Relaxed point defects in Sr2RuSi (R3m)

Each is one defect in a periodic cell, named by the atoms that it adds and removes. Nearby atoms may have rearranged, and its site needn't be the most stable one. Unless it was free, the lattice is the bulk crystal's, which may come from another functional.

One Sr vacancy (Ru12Si12Sr23, net moment 0.4 μB), relaxed in r2SCAN+rVV10:
47
Lattice="-8.2187 2.3725 -8.4069 -2.0547 -8.3039 -8.4069 8.2187 4.7451 33.6276" pbc="T T T"
Sr -8.204 -4.736 -8.433
Si -6.136 -3.543 -6.254
Ru -2.063 -5.963 -6.172
Ru -4.095 -2.364 -6.237
Ru -6.195 1.195 -6.172
Sr -4.101 -4.726 -3.997
Sr -6.143 -1.188 -3.997
Sr -6.147 -3.549 -0.023
Sr -2.012 -3.482 -0.002
Sr -4.021 -0.002 -0.002
Ru 0.012 -4.741 2.175
Si -4.072 -2.351 2.221
Si 0.002 -2.38 2.23
Ru -2.014 -1.163 2.242
Si -2.061 1.192 2.23
Ru -4.1 2.38 2.175
Sr -2.067 -3.554 4.413
Sr -4.112 -0.013 4.413
Sr -0.014 -0.008 4.444
Sr -0.005 -2.373 8.4
Sr -2.057 1.182 8.4
Ru 2.061 -3.577 10.582
Si -2.044 -1.18 10.634
Si 2.074 -1.203 10.574
Ru 0.015 0.009 10.612
Si -0.005 2.397 10.574
Ru -2.067 3.573 10.582
Sr 0.035 -2.396 12.781
Sr -2.057 1.228 12.781
Sr 2.077 1.199 12.772
Sr 1.973 -1.189 16.802
Sr -0.043 2.303 16.802
Ru 4.1 -2.38 19.018
Si -0.019 -0.011 19.021
Si 4.091 -0.008 18.987
Ru 2.031 1.173 18.98
Si 2.038 3.547 18.987
Ru -0.012 4.741 19.018
Sr 2.035 -1.194 21.213
Sr -0.017 2.359 21.213
Sr 4.091 2.362 21.214
Sr 4.151 -0.067 25.2
Sr 2.018 3.628 25.2
Sr 6.155 3.553 25.216
Si 6.164 1.152 27.427
Si 4.08 4.762 27.427
Sr 6.147 3.549 29.621

One Ru vacancy (Ru11Si12Sr24, net moment 0.4 μB), relaxed in r2SCAN+rVV10:
47
Lattice="-8.2187 2.3725 -8.4069 -2.0547 -8.3039 -8.4069 8.2187 4.7451 33.6276" pbc="T T T"
Sr -4.139 -4.76 -8.43
Sr -6.192 -1.204 -8.43
Ru -2 -5.918 -6.202
Si -6.298 -3.636 -6.2
Ru -4.271 -2.466 -6.208
Ru -6.126 1.227 -6.202
Sr -4.157 -4.757 -3.958
Sr -6.198 -1.221 -3.958
Sr -6.126 -3.537 -0.043
Sr -2.021 -3.519 -0.017
Sr -4.058 0.009 -0.017
Ru -0.006 -4.672 2.208
Si -3.992 -2.305 2.21
Si 0.065 -2.32 2.221
Ru -1.934 -1.117 2.215
Si -1.977 1.216 2.221
Ru -4.049 2.331 2.208
Sr -2.029 -3.517 4.455
Sr -4.06 0.001 4.455
Sr 0.063 0.036 4.471
Sr -0.022 -2.345 8.508
Sr -2.042 1.154 8.508
Sr 1.993 1.151 8.494
Ru 2.133 -3.636 10.605
Si -2.31 -1.334 10.63
Si 2.205 -1.31 10.629
Si -0.032 2.565 10.629
Ru -2.082 3.666 10.605
Sr -0.031 -2.366 12.721
Sr 1.992 1.15 12.75
Sr -2.065 1.156 12.721
Sr -1.994 -1.151 16.775
Sr 2.079 -1.178 16.777
Sr 0.019 2.389 16.777
Ru 3.992 -2.368 19.004
Si 0.076 0.044 19.012
Si 4.145 0.004 19.006
Ru 2.124 1.226 19.006
Si 2.076 3.587 19.006
Ru -0.055 4.641 19.004
Sr 2.077 -1.185 21.23
Sr 0.012 2.391 21.23
Sr 4.147 2.394 21.24
Sr 6.09 3.516 25.217
Si 6.07 1.19 27.429
Si 4.066 4.662 27.429
Sr 6.076 3.508 29.651

One Si vacancy (Ru12Si11Sr24, net moment 0.2 μB), relaxed in r2SCAN+rVV10:
47
Lattice="-8.2187 2.3725 -8.4069 -2.0547 -8.3039 -8.4069 8.2187 4.7451 33.6276" pbc="T T T"
Sr -8.195 -4.732 -8.367
Sr -4.08 -4.746 -8.351
Sr -6.151 -1.161 -8.351
Ru -1.851 -6.095 -6.201
Si -6.098 -3.521 -6.197
Ru -4.011 -2.316 -6.196
Ru -6.204 1.445 -6.201
Sr -4.088 -4.752 -4.041
Sr -6.159 -1.165 -4.041
Sr -6.153 -3.552 0.039
Sr -2.011 -3.543 0.01
Sr -4.074 0.03 0.01
Ru -0.039 -4.728 2.202
Si -4.046 -2.336 2.204
Si 0.13 -2.321 2.21
Ru -1.948 -1.124 2.204
Si -1.945 1.274 2.21
Ru -4.114 2.33 2.202
Sr -2.024 -3.545 4.408
Sr -4.082 0.02 4.408
Sr 0.04 0.023 4.443
Sr -0.031 -2.397 8.424
Sr -2.091 1.172 8.424
Ru 2.083 -3.527 10.611
Si -2.158 -1.246 10.614
Si 2.006 -1.168 10.619
Ru -0.095 -0.055 10.608
Si -0.009 2.321 10.619
Ru -2.013 3.567 10.611
Sr -0.045 -2.401 12.809
Sr -2.101 1.162 12.809
Sr 2.074 1.197 12.787
Sr -2.005 -1.158 16.795
Sr 1.996 -1.13 16.83
Sr 0.019 2.294 16.83
Ru 4 -2.349 19.018
Si 4.076 0.057 19.022
Ru 1.998 1.153 19.015
Si 2.087 3.502 19.022
Ru -0.034 4.639 19.018
Sr 1.985 -1.131 21.213
Sr 0.013 2.284 21.213
Sr 4.115 2.376 21.185
Sr 6.119 3.533 25.226
Si 6.163 1.003 27.431
Si 3.951 4.836 27.431
Sr 6.117 3.532 29.631
